Relaxed crystal structures

KFeO2 (C2), relaxed in r2SCAN+U:
{"group": "C2", "cell": {"a": 6.256, "b": 13.461, "c": 5.845, "beta": 119.46}, "sites": [["Fe", "2a", 0, 0.0985, 0], ["Fe", "2a", 0, 0.902, 0], ["Fe", "2b", 0, 0.7564, 0.5], ["K", "2a", 0, 0.6507, 0], ["K", "2a", 0, 0.3468, 0], ["K", "2b", 0, 0.4942, 0.5], ["O", "4c", 0.2112, -0.0007, -0.0181], ["O", "4c", 0.2348, 0.1768, 0.2677], ["O", "4c", 0.1114, 0.8267, 0.3022]]}
